Relaxed structures from a DFT study of the aqueous cleavage of the Si-N bond of Si(NHSiH3)2F-NHSiH3 (a cluster model of silicon nitride) by OH⁻ with N(CH3)4⁺; 3 further explicit waters, its parts already together

They can include metastable forms and fragments. Learned potentials proposed many of the starting structures.

The reactants' complex (4 C, 1 F, 31 H, 4 N, 4 O and 4 Si atoms, singlet), relaxed in B3LYP-D4 in a continuum of water:
48
pbc="F F F"
F -2.053 -1.028 -3.405
Si -1.216 -0.338 -2.171
N -2.202 -0.261 -0.791
Si -3.256 1.034 -0.353
N 0.186 -1.25 -1.892
Si 1.562 -1.338 -2.93
N -0.93 1.218 -2.826
Si -1.477 1.89 -4.324
O -1.959 -2.549 1.065
C 2.228 1.03 2.484
N 0.876 1.378 1.939
C 0.359 2.602 2.632
C 0.979 1.646 0.467
C -0.064 0.235 2.174
O 1.079 -3.16 3.075
O 0.571 -2.866 0.497
O 3.021 -1.913 0.284
H -2.157 -1.05 -0.126
H -4.11 1.455 -1.493
H -4.122 0.564 0.757
H -2.524 2.243 0.114
H 0.259 -1.79 -1.005
H 1.144 -0.994 -4.313
H 2.129 -2.71 -2.92
H 2.649 -0.397 -2.547
H -0.327 1.828 -2.273
H -1.06 3.314 -4.357
H -0.898 1.198 -5.506
H -2.955 1.812 -4.449
H 0.633 -3.744 0.093
H 2.582 0.123 1.982
H 2.133 0.855 3.562
H 2.908 1.868 2.29
H -0.628 2.844 2.22
H 1.06 3.426 2.455
H 0.283 2.388 3.705
H 1.691 2.464 0.311
H 1.322 0.734 -0.033
H -0.014 1.93 0.1
H -1.055 0.519 1.806
H -0.101 0.03 3.25
H 0.304 -0.64 1.629
H 0.87 -3.067 2.091
H 0.234 -3.387 3.487
H -0.97 -2.678 0.863
H -1.99 -2.237 1.981
H 2.936 -0.981 0.041
H 2.072 -2.25 0.362

The products' complex (4 C, 1 F, 31 H, 4 N, 4 O and 4 Si atoms, singlet), relaxed in B3LYP-D4 in a continuum of water:
48
pbc="F F F"
F 1.978 -2.905 -0.799
Si 1.348 -1.416 -1.124
N 2.132 -0.766 -2.512
Si 3.546 0.228 -2.626
N -0.266 -1.839 -1.556
Si -1.141 -3.311 -1.328
N 0.344 2.094 -0.848
Si -0.085 2.167 -2.525
O 1.568 -0.485 0.138
C -3.626 0.565 2.518
N -2.414 0.105 1.765
C -2.618 0.339 0.298
C -2.198 -1.358 2.009
C -1.213 0.87 2.235
O 2.605 3.432 0.27
O 1.362 -1.648 2.528
O 3.531 0.929 1.159
H 1.823 -1.157 -3.404
H 4.722 -0.382 -1.946
H 3.345 1.563 -2.017
H 3.867 0.396 -4.065
H -0.782 -1.115 -2.057
H -0.805 -4.362 -2.328
H -2.592 -3.018 -1.448
H -0.867 -3.884 0.013
H -0.408 2.365 -0.212
H 1.13 2.277 -3.366
H -0.92 3.38 -2.712
H -0.864 0.993 -3.013
H 2.819 0.362 0.73
H -3.459 0.387 3.587
H -4.493 -0.007 2.166
H -3.769 1.635 2.326
H -2.757 1.413 0.133
H -1.731 -0.019 -0.235
H -3.506 -0.218 -0.022
H -2.062 -1.516 3.085
H -3.077 -1.905 1.648
H -1.301 -1.671 1.464
H -1.084 0.689 3.308
H -0.338 0.517 1.679
H -1.383 1.936 2.042
H 1.802 3.087 -0.193
H 3.028 2.609 0.604
H 1.433 -1.218 1.627
H 2.256 -1.967 2.717
H 4.368 0.617 0.785
H 0.754 1.214 -0.5

An intermediate (4 C, 1 F, 31 H, 4 N, 4 O and 4 Si atoms, singlet), relaxed in B3LYP-D4 in a continuum of water:
48
pbc="F F F"
F -0.807 0.878 2.551
Si -0.898 1.166 0.764
N 0.78 0.696 0.699
Si 1.806 0.32 2.019
N -2.177 -0.029 0.74
Si -2.736 -0.978 2.056
N -1.284 2.843 1.163
Si -1.762 3.417 2.719
O -0.938 1.439 -0.986
C 0.123 -2.821 0.021
N 0.365 -2.757 -1.458
C 0.338 -4.142 -2.03
C 1.704 -2.137 -1.717
C -0.703 -1.927 -2.104
O 1.366 4.143 0.825
O 2.93 2.792 -1.093
O 1.067 1.601 -2.714
H 1.239 0.763 -0.205
H 1.42 -0.911 2.759
H 1.958 1.404 3.027
H 3.164 0.07 1.454
H -2.533 -0.292 -0.176
H -3.39 -0.202 3.142
H -1.697 -1.83 2.697
H -3.768 -1.91 1.514
H -1.598 3.415 0.381
H -0.647 3.448 3.7
H -2.893 2.681 3.345
H -2.22 4.826 2.539
H -1.805 1.678 -1.34
H 0.135 -1.8 0.416
H 0.918 -3.423 0.476
H -0.855 -3.286 0.192
H 0.517 -4.076 -3.11
H -0.648 -4.58 -1.832
H 1.124 -4.734 -1.547
H 1.866 -2.097 -2.801
H 1.706 -1.127 -1.295
H 2.473 -2.753 -1.237
H -0.514 -1.898 -3.183
H -0.668 -0.917 -1.68
H -1.674 -2.392 -1.898
H 1.892 3.631 0.172
H 0.533 3.635 0.939
H 2.286 2.344 -1.7
H 3.419 2.068 -0.675
H 0.274 1.559 -2.105
H 0.811 2.204 -3.427

An intermediate (4 C, 1 F, 31 H, 4 N, 4 O and 4 Si atoms, singlet), relaxed in B3LYP-D4 in a continuum of water:
48
pbc="F F F"
F -0.134 2.6 2.199
Si -0.827 1.78 0.824
N -0.449 0.246 1.54
Si 0.403 -0.018 3.012
N 0.285 2.618 -0.213
Si 1.577 3.643 0.289
N -1.678 0.903 -0.723
Si -2.851 1.853 -1.68
O -1.497 -3.245 1.165
C 2.269 -0.223 -0.83
N 2.091 -1.681 -1.132
C 0.698 -1.92 -1.633
C 2.316 -2.479 0.116
C 3.077 -2.102 -2.18
O -4.135 0.301 1.829
O -2.926 -1.33 0.132
O -2.346 2.457 1.134
H -0.808 -0.593 1.091
H 1.776 0.552 3.002
H -0.285 0.509 4.221
H 0.534 -1.49 3.184
H 0.271 2.423 -1.211
H 2.309 4.046 -0.943
H 2.557 2.979 1.189
H 1.127 4.887 0.966
H -2.186 0.006 -0.393
H -4.176 1.759 -1.04
H -2.401 3.255 -1.8
H -2.912 1.247 -3.033
H -0.58 -3.023 0.95
H 2.091 0.347 -1.749
H 3.293 -0.065 -0.472
H 1.543 0.062 -0.062
H 0.586 -2.988 -1.857
H -0.009 -1.619 -0.853
H 0.546 -1.32 -2.538
H 3.338 -2.293 0.469
H 2.179 -3.541 -0.119
H 1.589 -2.159 0.87
H 2.897 -1.509 -3.084
H 2.933 -3.169 -2.386
H 4.088 -1.919 -1.798
H -3.612 1.109 1.663
H -3.73 -0.363 1.189
H -2.05 -2.503 0.738
H -0.934 0.549 -1.334
H -2.349 3.088 1.869
H -3.493 -1.665 -0.577
